Relaxed point defects in SnGeSi8 (Cm)

Each is one defect in a periodic cell, named by the atoms that it adds and removes. Nearby atoms may have rearranged, and its site needn't be the most stable one. Unless it was free, the lattice is the bulk crystal's, which may come from another functional.

One interstitial Sn atom (Ge5Si40Sn6, charge +2), loosely relaxed in r2SCAN:
51
Lattice="-4.7421 0 8.4103 -6.5276 9.8286 -0.0044 -6.5276 -9.8286 -0.0044" pbc="T T T"
Sn -6.247 -5.908 0.66
Sn -12.829 0.013 0.679
Sn -6.256 2.145 0.725
Sn -6.25 5.918 0.662
Sn -6.27 -2.157 0.752
Si -10.246 -3.928 1.059
Si -3.652 -2.044 1.102
Si -10.313 -0.005 1.107
Si -3.649 2.036 1.099
Si -10.241 3.92 1.061
Si -9.791 -1.98 2.3
Si -3.227 -0.002 2.348
Si -9.793 1.961 2.311
Si -9.755 -5.843 2.36
Si -9.752 5.825 2.361
Si -7.484 -5.895 2.914
Si -14.035 0.005 2.936
Si -7.529 1.999 2.932
Si -7.484 5.902 2.921
Si -7.534 -1.993 2.953
Si -6.813 0.004 3.973
Si -6.871 -3.955 4.092
Si -13.395 -1.96 4.083
Si -13.393 1.964 4.083
Si -6.873 3.945 4.096
Si -11.047 -5.883 4.334
Si -11.02 -1.985 4.32
Si -4.489 -0.003 4.326
Si -11.024 1.988 4.322
Si -11.049 5.887 4.327
Si -10.324 -0.001 5.419
Si -10.426 -7.848 5.484
Si -10.412 -3.939 5.525
Si -10.402 3.935 5.514
Si -10.435 7.839 5.486
Si -7.984 0.009 6.009
Si -8.119 -3.96 6.1
Si -14.695 -2.004 6.06
Si -14.685 2.009 6.064
Si -8.114 3.962 6.096
Si -14.074 -3.923 7.314
Si -7.464 -2.014 7.28
Si -14.412 -0.004 7.276
Si -7.464 2.017 7.289
Si -14.069 3.92 7.315
Ge -11.633 -7.865 7.543
Ge -11.707 -3.99 7.522
Sn -11.906 -0.012 7.536
Ge -11.694 3.998 7.505
Ge -11.633 7.88 7.554
Ge -9.334 -0.023 8.161

One interstitial Sn atom (Ge5Si40Sn6, charge +4), loosely relaxed in r2SCAN:
51
Lattice="-4.7421 0 8.4103 -6.5276 9.8286 -0.0044 -6.5276 -9.8286 -0.0044" pbc="T T T"
Sn -6.222 -1.938 0.666
Sn -6.166 2.032 0.697
Sn -6.186 6.009 0.719
Sn -6.247 -5.705 0.751
Si -10.181 3.865 1.047
Si -10.158 -3.965 1.079
Si -3.692 -2 1.065
Sn -12.54 -0.806 1.066
Si -3.632 1.933 1.073
Si -9.943 -0.171 1.191
Si -9.737 -5.923 2.279
Si -3.219 -0.037 2.292
Si -9.759 5.882 2.321
Si -9.634 -2.121 2.444
Si -9.682 1.923 2.374
Si -7.415 1.962 2.933
Si -7.491 5.881 2.936
Si -7.495 -5.899 2.966
Si -7.377 -2.015 2.955
Si -14.039 -0.091 2.988
Si -13.29 1.925 3.966
Si -6.796 -3.955 4.131
Si -6.795 -0.009 4.07
Si -6.835 3.932 4.091
Si -13.379 -2.023 4.163
Si -10.992 -5.83 4.256
Si -4.447 0.001 4.306
Si -10.974 1.951 4.336
Si -10.986 5.873 4.32
Si -11.001 -1.984 4.364
Si -10.312 -7.799 5.371
Si -10.34 -3.936 5.511
Si -10.363 -0.006 5.502
Si -10.395 3.944 5.506
Si -10.319 7.871 5.451
Si -8.078 -0.034 6.045
Si -14.495 1.972 6.011
Si -8.061 -3.928 6.115
Si -8.134 3.947 6.078
Si -14.606 -2.001 6.155
Ge -11.926 -7.258 7.169
Si -14.057 -3.96 7.324
Si -7.55 -1.961 7.314
Si -13.929 -0.032 7.296
Si -7.667 1.947 7.269
Si -13.973 3.947 7.286
Ge -11.715 7.969 7.344
Ge -11.685 -3.879 7.464
Ge -11.569 0.053 7.55
Ge -11.614 3.979 7.557
Sn -16.274 1.516 8.169

One interstitial Sn atom (Ge5Si40Sn6, charge -2), loosely relaxed in r2SCAN:
51
Lattice="-4.7421 0 8.4103 -6.5276 9.8286 -0.0044 -6.5276 -9.8286 -0.0044" pbc="T T T"
Sn -7.626 1.875 0.129
Sn -6.273 -5.839 0.589
Sn -12.745 0.013 0.607
Sn -6.206 5.864 0.652
Sn -6.159 -1.729 0.762
Si -10.189 -3.927 1.031
Si -10.208 0.002 0.995
Si -10.254 3.954 1.01
Si -3.6 -1.952 1.078
Si -3.265 1.992 1.107
Sn -5.544 1.17 1.739
Si -9.712 -5.864 2.326
Si -9.777 -1.974 2.26
Si -2.974 -0.046 2.344
Si -9.775 1.981 2.262
Si -9.783 5.887 2.302
Si -7.462 -5.859 2.897
Si -7.539 -1.925 2.939
Si -13.833 -0.007 2.939
Si -7.495 5.9 2.889
Si -7.556 2.019 3.101
Si -6.866 -3.903 4.054
Si -13.349 -1.999 4.08
Si -13.355 2.004 4.092
Si -6.859 3.985 4.142
Si -6.928 -0.009 4.198
Si -4.512 0.049 4.219
Si -11.022 -5.885 4.301
Si -10.999 -1.986 4.274
Si -11.01 2.013 4.305
Si -11.043 5.913 4.297
Si -10.392 -0.013 5.403
Si -10.403 -7.862 5.453
Si -10.423 -3.915 5.502
Si -10.362 3.97 5.485
Si -10.47 7.868 5.457
Si -8.144 -3.884 6.042
Si -14.727 -2.019 6.002
Si -14.654 1.989 6.066
Si -8.1 3.993 6.149
Si -8.179 -0.026 6.181
Ge -11.818 -0.27 7.232
Si -14.187 -0.077 7.177
Si -14.078 4.003 7.239
Si -14.022 -3.893 7.296
Si -7.522 -1.99 7.313
Si -7.516 1.973 7.266
Ge -11.68 4.039 7.433
Ge -11.661 -7.846 7.482
Ge -11.671 7.839 7.537
Ge -11.631 -3.762 7.564

One interstitial Sn atom (Ge5Si40Sn6, charge -4), loosely relaxed in r2SCAN:
51
Lattice="-4.7421 0 8.4103 -6.5276 9.8286 -0.0044 -6.5276 -9.8286 -0.0044" pbc="T T T"
Sn -6.235 -5.92 0.668
Sn -6.23 -1.963 0.695
Sn -12.804 -0.119 0.651
Sn -6.243 5.511 0.815
Sn -6.262 2.228 0.865
Si -10.226 -0.077 1.021
Si -10.203 -3.933 1.117
Si -3.705 -1.993 1.105
Si -3.705 1.975 1.122
Si -10.234 3.884 1.1
Si -9.682 -5.902 2.343
Si -9.756 -2.01 2.346
Si -3.284 -0.021 2.333
Si -9.815 1.862 2.261
Si -9.752 5.842 2.385
Si -7.431 -5.917 2.941
Si -14.074 -0.008 2.905
Si -7.494 -1.996 2.953
Si -7.485 5.926 3.01
Si -7.628 1.991 3.053
Si -6.832 -3.959 4.124
Si -13.409 -1.939 4.114
Si -6.902 0.003 4.125
Si -13.431 1.918 4.118
Si -6.835 3.94 4.121
Si -10.998 -5.877 4.298
Si -11.044 -1.999 4.35
Si -11.076 1.797 4.346
Si -4.542 0.06 4.353
Si -9.7 3.675 4.355
Si -10.996 5.953 4.366
Si -10.484 -7.851 5.516
Si -10.419 -3.946 5.544
Si -10.436 -0.101 5.6
Si -10.448 7.95 5.55
Si -8.137 -3.938 6.128
Si -14.661 -1.939 6.113
Si -8.122 -0.043 6.148
Si -14.752 1.939 6.101
Si -8.066 3.918 6.132
Ge -10.268 5.126 6.556
Sn -11.821 3.076 6.781
Si -14.064 -3.923 7.329
Si -14.046 -0.022 7.294
Si -14.196 3.909 7.315
Si -7.523 -1.998 7.356
Si -7.57 1.94 7.361
Ge -11.704 -7.914 7.58
Ge -11.67 -3.914 7.589
Ge -11.676 7.648 7.647
Ge -11.661 0.093 7.665

One interstitial Sn atom (Ge5Si40Sn6, charge +1, atomic moments summing to 0.3 μB), loosely relaxed in r2SCAN:
51
Lattice="-4.7421 0 8.4103 -6.5276 9.8286 -0.0044 -6.5276 -9.8286 -0.0044" pbc="T T T"
Sn -6.247 -5.912 0.65
Sn -6.27 -2.157 0.738
Sn -12.828 0.005 0.681
Sn -6.248 5.905 0.664
Sn -6.253 2.109 0.754
Si -10.238 -3.927 1.045
Si -3.649 -2.035 1.103
Si -10.313 -0.001 1.117
Si -3.612 2.058 1.11
Si -10.237 3.926 1.056
Si -9.726 -5.83 2.35
Si -9.778 -1.988 2.285
Si -3.224 0.003 2.334
Si -9.781 1.975 2.304
Si -9.751 5.826 2.364
Si -7.467 -5.887 2.919
Si -7.523 -1.981 2.942
Si -14.03 0.012 2.939
Si -7.484 5.902 2.926
Si -7.525 1.984 2.953
Si -6.815 -0.007 4.019
Si -6.858 -3.942 4.093
Si -13.388 -1.953 4.086
Si -13.386 1.965 4.093
Si -6.866 3.943 4.095
Si -11.031 -5.878 4.322
Si -11.015 -1.98 4.294
Si -4.486 -0.001 4.309
Si -11.021 1.986 4.305
Si -11.04 5.881 4.336
Si -10.33 -0.004 5.393
Si -10.424 -7.849 5.477
Si -10.402 -3.931 5.512
Si -10.397 3.921 5.514
Si -10.435 7.842 5.486
Si -8.106 -3.946 6.098
Si -14.693 -1.993 6.06
Si -8.032 0.006 6.051
Si -14.691 2.016 6.067
Si -8.111 3.952 6.094
Si -14.077 -3.93 7.298
Si -7.476 -1.995 7.288
Si -14.425 0.007 7.29
Si -7.484 2 7.292
Si -14.068 3.928 7.311
Sn -11.926 -0.057 7.428
Ge -11.645 -7.874 7.535
Ge -11.71 -3.991 7.502
Ge -11.685 3.961 7.519
Ge -11.64 7.868 7.553
Ge -9.452 0.021 8.294

One interstitial Sn atom (Ge5Si40Sn6, charge -1, atomic moments summing to 0.3 μB), loosely relaxed in r2SCAN:
51
Lattice="-4.7421 0 8.4103 -6.5276 9.8286 -0.0044 -6.5276 -9.8286 -0.0044" pbc="T T T"
Sn -7.74 2.046 0.231
Sn -6.269 -5.874 0.615
Sn -12.76 0.019 0.623
Sn -6.188 -1.976 0.698
Sn -6.193 5.9 0.657
Si -10.182 -3.915 1.033
Si -10.227 0.015 1.016
Si -10.257 3.966 1.03
Si -3.613 -1.951 1.074
Si -3.349 1.985 1.087
Sn -5.585 0.883 1.524
Si -9.735 -5.873 2.304
Si -9.769 -1.953 2.282
Si -9.835 1.985 2.312
Si -9.759 5.901 2.307
Si -3.005 -0.026 2.351
Si -7.484 -5.864 2.899
Si -7.515 -1.943 2.921
Si -13.862 0.001 2.947
Si -7.476 5.906 2.892
Si -7.559 2.008 3.015
Si -6.862 -3.907 4.061
Si -13.348 -1.987 4.078
Si -6.869 0.006 4.124
Si -13.38 2.009 4.1
Si -6.842 3.966 4.1
Si -11.007 -5.891 4.294
Si -11.004 -1.959 4.296
Si -4.466 0.033 4.278
Si -11.046 2.009 4.345
Si -11.027 5.922 4.299
Si -10.388 -7.852 5.482
Si -10.409 -3.913 5.463
Si -10.386 0.007 5.454
Si -10.368 3.965 5.477
Si -10.431 7.869 5.489
Si -8.144 -3.855 6.039
Si -14.673 -1.985 6.027
Si -8.13 -0.003 6.125
Si -14.643 2.01 6.087
Si -8.102 3.969 6.114
Si -14.119 -0.033 7.227
Si -14.097 4.046 7.238
Si -14.041 -3.911 7.276
Si -7.512 -1.961 7.307
Si -7.506 1.975 7.264
Ge -11.722 -0.148 7.394
Ge -11.683 4.106 7.419
Ge -11.662 -7.854 7.497
Ge -11.662 -3.899 7.483
Ge -11.664 7.858 7.545

One interstitial Sn atom (Ge5Si40Sn6, charge -3, atomic moments summing to 0.4 μB), relaxed in r2SCAN:
51
Lattice="-4.7421 0 8.4103 -6.5276 9.8286 -0.0044 -6.5276 -9.8286 -0.0044" pbc="T T T"
Sn -6.24 -5.928 0.687
Sn -6.239 -1.976 0.7
Sn -12.788 -0.088 0.674
Sn -6.227 2.157 0.795
Sn -6.262 5.556 0.785
Si -10.211 -0.07 1.032
Si -10.219 -3.935 1.11
Si -3.709 -2 1.108
Si -3.693 1.969 1.125
Si -10.24 3.873 1.11
Si -9.707 -5.899 2.347
Si -9.766 -2.015 2.342
Si -3.286 -0.031 2.341
Si -9.787 1.86 2.287
Si -9.741 5.831 2.375
Si -7.458 -5.931 2.948
Si -14.072 -0.021 2.907
Si -7.504 -2.002 2.956
Si -7.547 1.957 2.967
Si -7.482 5.929 3.005
Si -6.852 -3.972 4.128
Si -13.408 -1.946 4.128
Si -6.893 -0.015 4.122
Si -13.443 1.908 4.124
Si -6.844 3.919 4.085
Si -11.004 -5.892 4.315
Si -11.044 -1.992 4.348
Si -11.096 1.831 4.341
Si -9.747 3.751 4.349
Si -11.016 5.987 4.344
Si -4.545 0.033 4.365
Si -10.489 -7.868 5.529
Si -10.421 -3.943 5.546
Si -10.448 -0.081 5.585
Si -10.44 7.928 5.588
Si -8.147 -3.93 6.134
Si -14.647 -1.947 6.134
Si -8.139 -0.036 6.139
Si -14.757 1.931 6.112
Si -8.027 3.936 6.118
Ge -10.214 5.123 6.519
Sn -11.856 3.147 6.797
Si -14.037 -3.926 7.342
Si -14.037 -0.022 7.302
Si -14.235 3.91 7.32
Si -7.521 -1.99 7.357
Si -7.563 1.942 7.354
Ge -11.702 -7.904 7.59
Ge -11.655 -3.932 7.599
Ge -11.654 0.058 7.663
Ge -11.676 7.697 7.682

One interstitial Ge atom (Ge6Si40Sn5, charge +2), relaxed in r2SCAN:
51
Lattice="-4.7421 0 8.4103 -6.5276 9.8286 -0.0044 -6.5276 -9.8286 -0.0044" pbc="T T T"
Sn -6.103 -6.023 0.615
Sn -6.106 -1.824 0.64
Sn -6.367 5.892 0.649
Sn -12.741 -0.005 0.682
Sn -6.21 1.977 0.681
Si -10.36 -3.942 1.081
Si -3.592 -1.976 1.085
Si -10.2 0.025 1.065
Si -3.683 1.941 1.092
Si -10.119 3.935 1.089
Ge -7.852 -3.938 1.435
Si -9.792 -5.942 2.348
Si -9.788 -1.937 2.335
Si -3.202 -0.007 2.345
Si -9.725 1.961 2.341
Si -9.746 5.895 2.357
Si -13.99 -0.012 2.929
Si -7.458 1.982 2.926
Si -7.457 -5.975 2.951
Si -7.455 -1.887 2.961
Si -7.483 5.898 2.956
Si -6.809 -3.934 4.122
Si -13.352 -1.973 4.1
Si -6.806 0.061 4.149
Si -13.333 1.903 4.131
Si -6.825 3.932 4.091
Si -11 -5.916 4.37
Si -10.996 -1.941 4.36
Si -4.441 -0.012 4.356
Si -10.97 1.976 4.351
Si -10.988 5.9 4.366
Si -10.361 -7.882 5.53
Si -10.316 -3.929 5.463
Si -10.361 0.009 5.54
Si -10.361 3.937 5.536
Si -10.359 7.855 5.544
Si -8.056 -3.934 6.128
Si -14.589 -1.952 6.111
Si -8.08 0.01 6.141
Si -14.609 1.965 6.119
Si -8.062 3.922 6.11
Si -14.05 -3.934 7.311
Si -7.462 -1.959 7.308
Si -14.028 -0.002 7.322
Si -7.511 1.967 7.339
Si -14 3.914 7.306
Ge -11.67 -7.926 7.525
Ge -11.586 -3.917 7.499
Ge -11.665 0.061 7.529
Ge -11.642 3.9 7.539
Ge -11.632 7.894 7.552

One interstitial Ge atom (Ge6Si40Sn5, charge -2), loosely relaxed in r2SCAN:
51
Lattice="-4.7421 0 8.4103 -6.5276 9.8286 -0.0044 -6.5276 -9.8286 -0.0044" pbc="T T T"
Ge -7.695 -5.962 0.102
Sn -6.271 5.955 0.615
Sn -6.22 -2.049 0.668
Sn -12.736 0.25 0.717
Sn -6.224 1.962 0.65
Si -10.253 -3.895 1.026
Si -3.676 1.972 1.015
Si -3.677 -1.949 1.075
Si -10.179 0.014 1.108
Si -9.903 3.972 1.12
Sn -5.704 -6.665 1.592
Si -9.714 -5.869 2.232
Si -9.792 -1.973 2.335
Si -3.257 0.005 2.302
Si -9.729 5.935 2.349
Si -9.591 1.949 2.361
Si -7.501 -1.961 2.912
Si -14.06 0.047 2.937
Si -7.472 5.929 2.917
Si -7.371 1.962 2.96
Si -7.525 -5.824 3.141
Si -13.407 -1.931 4.068
Si -6.845 -0.024 4.104
Si -6.817 3.963 4.104
Si -6.858 -3.859 4.185
Si -13.442 1.97 4.194
Si -10.982 -5.859 4.272
Si -11.056 -1.967 4.337
Si -4.491 -0.013 4.312
Si -11.042 1.996 4.274
Si -11.021 5.92 4.34
Si -10.391 -7.866 5.419
Si -10.377 -3.925 5.519
Si -10.474 -0.008 5.501
Si -10.404 3.936 5.493
Si -10.421 7.887 5.529
Si -8.203 -0.054 6.049
Si -14.664 -1.908 6.065
Si -8.113 3.959 6.09
Si -8.111 -3.876 6.176
Si -14.69 1.935 6.192
Si -7.648 1.897 7.195
Ge -11.816 -7.939 7.269
Si -14.071 -3.859 7.259
Si -7.515 -1.935 7.336
Si -14.048 3.937 7.295
Si -14.054 -0.02 7.356
Ge -11.683 -3.947 7.497
Ge -11.666 3.938 7.523
Ge -11.677 -0.048 7.577
Ge -11.652 8.012 7.577

One interstitial Ge atom (Ge6Si40Sn5, charge -4), loosely relaxed in r2SCAN:
51
Lattice="-4.7421 0 8.4103 -6.5276 9.8286 -0.0044 -6.5276 -9.8286 -0.0044" pbc="T T T"
Sn -6.193 -2.012 0.633
Sn -6.192 2.073 0.589
Sn -6.227 5.957 0.586
Sn -12.661 0.479 0.816
Si -10.212 -3.952 0.996
Si -3.639 -2.059 1.033
Si -3.644 1.931 1.002
Si -9.199 3.906 1.006
Si -10.143 0.023 1.077
Sn -5.466 -6.312 1.854
Si -9.748 -1.987 2.245
Si -3.218 -0.071 2.245
Si -9.749 -5.924 2.251
Si -9.573 1.95 2.339
Si -9.739 5.798 2.321
Si -7.484 -2.03 2.887
Si -14.046 0.04 2.945
Si -7.326 1.901 2.905
Si -7.446 5.905 2.875
Si -7.618 -5.93 3.14
Si -13.368 -1.952 4.039
Si -6.863 -3.957 4.148
Si -6.806 -0.086 4.063
Si -6.808 3.921 4.062
Si -11.01 -1.896 4.214
Si -4.475 -0.137 4.233
Si -13.438 1.943 4.227
Si -10.985 -5.894 4.268
Si -10.995 2.008 4.273
Si -11.013 5.859 4.322
Si -10.412 -7.991 5.314
Si -10.383 -3.822 5.372
Si -10.393 0.01 5.478
Si -10.411 3.923 5.557
Si -10.413 7.821 5.551
Si -8.131 3.931 6.018
Si -8.139 -3.852 6.108
Si -14.634 -1.955 6.06
Si -8.106 -0.037 6.064
Si -14.738 1.889 6.142
Si -14.076 -3.941 7.22
Si -7.578 1.954 7.212
Ge -11.757 -7.903 7.251
Si -8.367 -5.886 7.297
Ge -11.724 -3.79 7.335
Si -7.433 -1.954 7.311
Si -14.027 -0.03 7.324
Ge -11.929 4.002 7.52
Ge -11.627 0.017 7.55
Ge -11.565 8.125 7.645
Ge -10.729 -5.847 7.855

One interstitial Ge atom (Ge6Si40Sn5, charge +1, atomic moments summing to 0.4 μB), loosely relaxed in r2SCAN:
51
Lattice="-4.7421 0 8.4103 -6.5276 9.8286 -0.0044 -6.5276 -9.8286 -0.0044" pbc="T T T"
Sn -6.113 -6.033 0.62
Sn -6.093 -1.82 0.666
Sn -12.756 -0.01 0.673
Sn -6.222 1.977 0.672
Sn -6.26 5.887 0.678
Si -10.225 -3.944 1.089
Si -3.582 -1.973 1.085
Si -10.213 0.015 1.07
Si -3.693 1.949 1.095
Si -10.132 3.93 1.084
Ge -7.607 -3.911 1.468
Si -9.762 -1.938 2.341
Si -3.208 -0.004 2.341
Si -9.738 1.957 2.341
Si -9.755 5.892 2.346
Si -9.78 -5.942 2.353
Si -14 -0.017 2.926
Si -7.469 1.993 2.923
Si -7.485 5.902 2.931
Si -7.472 -6.001 2.966
Si -7.46 -1.843 3.001
Si -6.814 -3.934 4.103
Si -13.364 -1.978 4.098
Si -13.344 1.888 4.138
Si -6.843 3.942 4.09
Si -6.818 0.092 4.177
Si -11.007 -1.94 4.346
Si -11 5.9 4.347
Si -11.016 -5.913 4.355
Si -4.451 -0.003 4.356
Si -10.985 1.966 4.352
Si -10.364 -7.875 5.523
Si -10.326 -3.93 5.453
Si -10.369 0 5.541
Si -10.388 3.935 5.532
Si -10.384 7.853 5.542
Si -8.068 -3.933 6.121
Si -14.615 -1.964 6.101
Si -14.61 1.961 6.13
Si -8.098 3.93 6.1
Si -8.09 0.015 6.16
Si -14.053 -3.942 7.29
Si -7.468 -1.967 7.312
Si -14.043 -0.016 7.324
Si -7.533 1.98 7.339
Si -14.002 3.92 7.306
Ge -11.624 -3.925 7.448
Ge -11.686 -7.925 7.509
Ge -11.676 0.044 7.534
Ge -11.645 3.929 7.55
Ge -11.637 7.859 7.569

One interstitial Ge atom (Ge6Si40Sn5, charge -1, atomic moments summing to 0.4 μB), loosely relaxed in r2SCAN:
51
Lattice="-4.7421 0 8.4103 -6.5276 9.8286 -0.0044 -6.5276 -9.8286 -0.0044" pbc="T T T"
Ge -7.808 -5.849 0.237
Sn -6.271 5.935 0.634
Sn -6.215 -2.009 0.668
Sn -12.743 0.066 0.702
Sn -6.246 1.964 0.651
Si -10.261 -3.885 1.042
Si -3.71 1.976 1.043
Si -3.677 -1.943 1.065
Si -10.173 0.012 1.097
Si -9.911 3.966 1.09
Sn -5.666 -6.876 1.456
Si -9.821 -5.866 2.291
Si -9.774 -1.965 2.341
Si -3.255 0.017 2.32
Si -9.74 5.931 2.325
Si -9.591 1.952 2.362
Si -7.487 -1.946 2.91
Si -14.049 0.031 2.935
Si -7.484 5.932 2.92
Si -7.555 -5.84 2.978
Si -7.376 1.971 2.968
Si -6.856 -3.893 4.105
Si -13.399 -1.936 4.081
Si -6.837 -0.012 4.106
Si -13.411 1.993 4.115
Si -6.846 3.971 4.116
Si -11.028 -5.857 4.33
Si -11.041 -1.956 4.348
Si -4.489 0.011 4.34
Si -11.013 1.997 4.297
Si -11.018 5.91 4.317
Si -10.394 -7.841 5.483
Si -10.385 -3.925 5.531
Si -10.444 0.006 5.515
Si -10.395 3.946 5.504
Si -10.415 7.88 5.5
Si -8.104 -3.898 6.127
Si -14.666 -1.905 6.068
Si -8.157 -0.015 6.067
Si -14.655 1.961 6.138
Si -8.115 3.976 6.109
Si -14.068 -3.84 7.272
Si -7.523 -1.946 7.308
Si -14.053 -0.002 7.331
Si -7.606 1.944 7.253
Si -14.029 3.942 7.275
Ge -11.752 -7.886 7.424
Ge -11.668 -3.92 7.528
Ge -11.658 3.939 7.525
Ge -11.67 7.927 7.523
Ge -11.679 -0.034 7.567

One interstitial Ge atom (Ge6Si40Sn5, charge -3, atomic moments summing to 0.3 μB), loosely relaxed in r2SCAN:
51
Lattice="-4.7421 0 8.4103 -6.5276 9.8286 -0.0044 -6.5276 -9.8286 -0.0044" pbc="T T T"
Sn -6.198 -2.009 0.64
Sn -6.167 2.054 0.585
Sn -6.246 5.909 0.597
Sn -12.686 0.33 0.75
Si -10.224 -3.937 1.005
Si -3.645 -2.039 1.041
Si -3.632 1.948 1.013
Si -9.238 3.931 1.009
Si -10.145 0.032 1.067
Sn -5.463 -6.343 1.835
Si -9.754 -1.974 2.249
Si -3.218 -0.058 2.245
Si -9.742 -5.901 2.262
Si -9.549 1.948 2.335
Si -9.749 5.828 2.337
Si -7.488 -2.015 2.888
Si -14.041 0.048 2.93
Si -7.302 1.9 2.897
Si -7.46 5.913 2.889
Si -7.595 -5.894 3.133
Si -13.366 -1.94 4.045
Si -6.806 -0.08 4.068
Si -6.809 3.925 4.055
Si -6.862 -3.928 4.159
Si -11.012 -1.885 4.224
Si -4.475 -0.124 4.228
Si -13.43 1.953 4.206
Si -10.997 2.022 4.246
Si -10.983 -5.887 4.282
Si -11.011 5.887 4.355
Si -10.413 -7.989 5.324
Si -10.4 -3.814 5.388
Si -10.395 0.023 5.466
Si -10.422 3.928 5.557
Si -10.395 7.847 5.551
Si -8.127 3.932 6.026
Si -8.148 -3.844 6.105
Si -14.618 -1.947 6.066
Si -8.11 -0.024 6.064
Si -14.731 1.887 6.131
Si -14.077 -3.937 7.234
Si -7.571 1.96 7.219
Ge -11.754 -7.942 7.259
Si -8.361 -5.891 7.285
Si -7.454 -1.945 7.314
Si -14.012 -0.019 7.319
Ge -11.722 -3.814 7.374
Ge -11.617 0.012 7.543
Ge -11.927 3.963 7.521
Ge -11.586 8.042 7.632
Ge -10.724 -5.884 7.826

One interstitial Si atom (Ge5Si41Sn5, charge +2), relaxed in r2SCAN:
51
Lattice="-4.7421 0 8.4103 -6.5276 9.8286 -0.0044 -6.5276 -9.8286 -0.0044" pbc="T T T"
Sn -6.109 -6.011 0.623
Sn -6.114 -1.836 0.648
Sn -12.74 -0.004 0.683
Sn -6.209 1.976 0.681
Sn -6.35 5.891 0.652
Si -10.327 -3.944 1.086
Si -3.594 -1.977 1.083
Si -10.198 0.02 1.065
Si -3.683 1.945 1.093
Si -10.12 3.937 1.088
Si -7.862 -3.938 1.434
Si -9.788 -5.934 2.348
Si -9.78 -1.949 2.334
Si -3.204 -0.006 2.344
Si -9.725 1.96 2.34
Si -9.742 5.896 2.357
Si -7.462 -5.941 2.929
Si -7.458 -1.92 2.94
Si -13.991 -0.008 2.929
Si -7.457 1.978 2.926
Si -7.478 5.899 2.955
Si -6.814 -3.935 4.112
Si -13.351 -1.971 4.102
Si -6.811 0.045 4.138
Si -13.339 1.921 4.117
Si -6.823 3.93 4.09
Si -10.974 1.978 4.348
Si -10.999 -5.913 4.374
Si -10.995 -1.945 4.362
Si -4.444 -0.013 4.355
Si -10.991 5.9 4.365
Si -10.362 -7.882 5.529
Si -10.326 -3.93 5.484
Si -10.362 0.009 5.539
Si -10.362 3.938 5.536
Si -10.36 7.854 5.544
Si -8.058 -3.934 6.126
Si -14.588 -1.954 6.113
Si -8.079 0.009 6.136
Si -14.607 1.968 6.113
Si -8.061 3.922 6.111
Si -14.048 -3.936 7.32
Si -7.461 -1.96 7.305
Si -14.025 0 7.319
Si -7.509 1.966 7.338
Si -14 3.915 7.305
Ge -11.667 -7.919 7.53
Ge -11.603 -3.916 7.537
Ge -11.662 0.055 7.531
Ge -11.641 3.902 7.54
Ge -11.631 7.892 7.554

One interstitial Si atom (Ge5Si41Sn5, charge -2), loosely relaxed in r2SCAN:
51
Lattice="-4.7421 0 8.4103 -6.5276 9.8286 -0.0044 -6.5276 -9.8286 -0.0044" pbc="T T T"
Si -7.715 -5.969 0.06
Sn -6.268 5.957 0.623
Sn -6.222 -2.073 0.668
Sn -12.744 0.266 0.7
Sn -6.222 1.952 0.66
Si -10.247 -3.889 1.021
Si -3.668 1.972 1.013
Si -3.679 -1.951 1.083
Si -10.192 0.014 1.114
Si -9.94 3.972 1.122
Sn -5.767 -6.638 1.526
Si -9.672 -5.865 2.192
Si -9.791 -1.973 2.341
Si -3.255 0.006 2.307
Si -9.62 1.957 2.365
Si -9.73 5.932 2.353
Si -7.498 -1.962 2.914
Si -14.053 0.049 2.931
Si -7.472 5.927 2.923
Si -7.391 1.965 2.961
Si -7.512 -5.815 3.161
Si -13.408 -1.929 4.07
Si -6.85 -0.021 4.103
Si -6.807 3.96 4.102
Si -10.961 -5.86 4.239
Si -6.855 -3.849 4.2
Si -13.434 1.973 4.19
Si -11.057 -1.974 4.345
Si -4.494 -0.01 4.314
Si -11.039 1.988 4.295
Si -11.017 5.925 4.35
Si -10.38 -7.859 5.406
Si -10.378 -3.94 5.52
Si -10.472 -0.017 5.511
Si -10.401 3.938 5.503
Si -10.419 7.892 5.534
Si -14.661 -1.907 6.069
Si -8.199 -0.058 6.057
Si -8.106 3.958 6.089
Si -8.113 -3.88 6.184
Si -14.679 1.933 6.192
Si -7.643 1.899 7.192
Ge -11.815 -7.886 7.254
Si -14.062 -3.864 7.26
Si -7.517 -1.938 7.343
Si -14.045 3.934 7.304
Si -14.051 -0.021 7.365
Ge -11.677 -3.996 7.51
Ge -11.662 3.935 7.538
Ge -11.673 -0.06 7.586
Ge -11.655 8.014 7.58

One interstitial Si atom (Ge5Si41Sn5, charge -4), loosely relaxed in r2SCAN:
51
Lattice="-4.7421 0 8.4103 -6.5276 9.8286 -0.0044 -6.5276 -9.8286 -0.0044" pbc="T T T"
Sn -6.19 -2.046 0.643
Sn -6.174 2.023 0.618
Sn -6.189 5.899 0.616
Sn -12.708 0.245 0.713
Si -9.047 3.926 0.922
Si -10.175 -3.925 1.014
Si -3.633 -2.05 1.049
Si -3.631 1.934 1.017
Si -10.172 0.054 1.064
Sn -5.366 -6.044 1.885
Si -9.735 -5.912 2.258
Si -9.736 -1.953 2.255
Si -3.206 -0.062 2.262
Si -9.666 2.019 2.299
Si -9.753 5.782 2.297
Si -7.472 -2.018 2.902
Si -14.019 0.049 2.927
Si -7.386 1.915 2.903
Si -7.449 5.91 2.88
Si -7.589 -5.918 3.105
Si -13.35 -1.942 4.042
Si -6.804 -0.063 4.065
Si -6.813 3.922 4.062
Si -6.852 -3.952 4.155
Si -10.996 -1.883 4.234
Si -13.395 1.96 4.182
Si -10.992 -5.897 4.258
Si -4.472 -0.108 4.251
Si -10.967 1.998 4.3
Si -10.989 5.873 4.338
Si -10.402 -7.97 5.346
Si -10.39 -3.832 5.364
Si -10.367 0.008 5.514
Si -10.379 3.926 5.563
Si -10.383 7.831 5.551
Si -8.104 3.93 6.038
Si -8.146 -3.859 6.094
Si -14.601 -1.952 6.07
Si -8.075 -0.028 6.084
Si -14.696 1.906 6.108
Si -14.038 -3.945 7.236
Si -7.53 1.96 7.236
Ge -11.694 -7.87 7.334
Si -8.368 -5.892 7.29
Si -7.45 -1.97 7.317
Si -14.014 -0.012 7.32
Ge -11.678 -3.878 7.363
Ge -11.854 3.954 7.532
Ge -11.622 -0.019 7.572
Ge -11.584 7.99 7.614
Si -10.649 -5.874 7.906
